Relaxed surfaces of Ga3ScH (Pm-3m)

Miller indices refer to the conventional cell with roughly a = 4.1 Å. A slab's termination, or an adsorbate's site, needn't be the most stable one. Unless it was free, the lattice is the bulk crystal's, which may come from another functional.

A (211) slab (36 Ga, 12 H and 12 Sc atoms), relaxed in r2SCAN:
60
Lattice="7.2248 0 0 0 11.798 0 0 0 25.1174" pbc="T T F"
H 1.853 6.813 6.946
H 1.428 3.993 7.05
Ga 0.238 2.82 7.583
Sc 0.009 0.061 7.789
H 5.293 0.812 7.928
H 3.146 8.598 8.062
Ga 2.367 10.324 8.099
Ga 2.594 3.999 8.391
Ga 2.427 6.9 8.397
Ga 2.367 1.374 8.496
Ga 4.694 5.51 8.893
H 6.031 6.96 8.851
Sc 5.026 2.613 9.147
Ga 4.644 11.441 9.067
Sc 4.783 8.598 9.263
Ga 0.199 4.206 9.889
Ga 0.106 10.064 9.899
Ga 0.206 7.261 9.966
Ga 0.121 1.275 10.211
Ga 2.427 2.748 10.919
Sc 2.44 5.724 10.998
Ga 2.444 8.737 10.961
Sc 2.483 11.638 10.969
Ga 5.057 4.344 11.438
Ga 4.817 1.373 11.704
Ga 4.827 7.298 11.719
Ga 4.873 10.192 11.698
Sc 0 2.85 12.559
H 3.612 4.815 12.559
Ga 0 5.808 12.559
Sc 0 8.721 12.559
H 3.612 8.684 12.559
Ga 0 11.63 12.559
Ga 2.408 1.373 13.413
Ga 2.397 7.298 13.398
Ga 2.352 10.192 13.42
Ga 2.168 4.344 13.679
Sc 4.785 5.724 14.119
Sc 4.742 11.638 14.149
Ga 4.798 2.748 14.198
Ga 4.781 8.737 14.156
Ga 7.104 1.275 14.907
Ga 7.026 4.206 15.228
Ga 7.018 7.261 15.151
Ga 7.119 10.064 15.218
Sc 2.442 8.598 15.854
Sc 2.199 2.613 15.97
Ga 2.581 11.441 16.05
Ga 2.531 5.51 16.224
H 1.194 6.96 16.267
Ga 4.858 1.374 16.622
Ga 4.631 3.999 16.726
Ga 4.798 6.9 16.72
Ga 4.858 10.324 17.018
H 4.079 8.598 17.055
H 1.932 0.812 17.189
Sc 7.216 0.061 17.328
Ga 6.987 2.82 17.534
H 5.797 3.993 18.067
H 5.372 6.813 18.171

A (211) slab (18 Ga, 6 H and 6 Sc atoms), relaxed in r2SCAN with the first 10 atoms held:
30
Lattice="5.899 0 0 0 7.2248 0 0 0 24.2659" pbc="T T F"
Ga 1.475 2.408 10.856
Ga 4.424 2.408 10.856
H 0 1.204 11.707
Sc 0 4.817 11.707
Ga 2.949 4.817 11.707
Ga 1.475 0 12.559
Ga 4.424 0 12.559
Ga 0 2.408 13.41
Sc 2.949 2.408 13.41
H 2.949 6.021 13.41
H 0 6.744 6.655
Ga 1.343 0.319 7.557
Ga 4.556 0.319 7.557
Ga 2.949 2.691 8.179
Sc 0 2.63 8.485
Ga 1.33 5.04 8.738
Ga 4.569 5.04 8.738
H 2.949 5.264 9.53
Ga 0 0.024 10.029
Sc 2.949 7.175 9.963
Ga 1.507 4.824 14.184
Ga 4.392 4.824 14.184
Sc 0 7.155 15.075
Ga 2.949 7.198 15.18
H 0 3.444 15.418
Ga 1.388 2.241 16.064
Ga 4.511 2.241 16.064
Sc 2.949 4.6 16.608
Ga 0 4.623 16.703
H 2.949 2.682 17.138
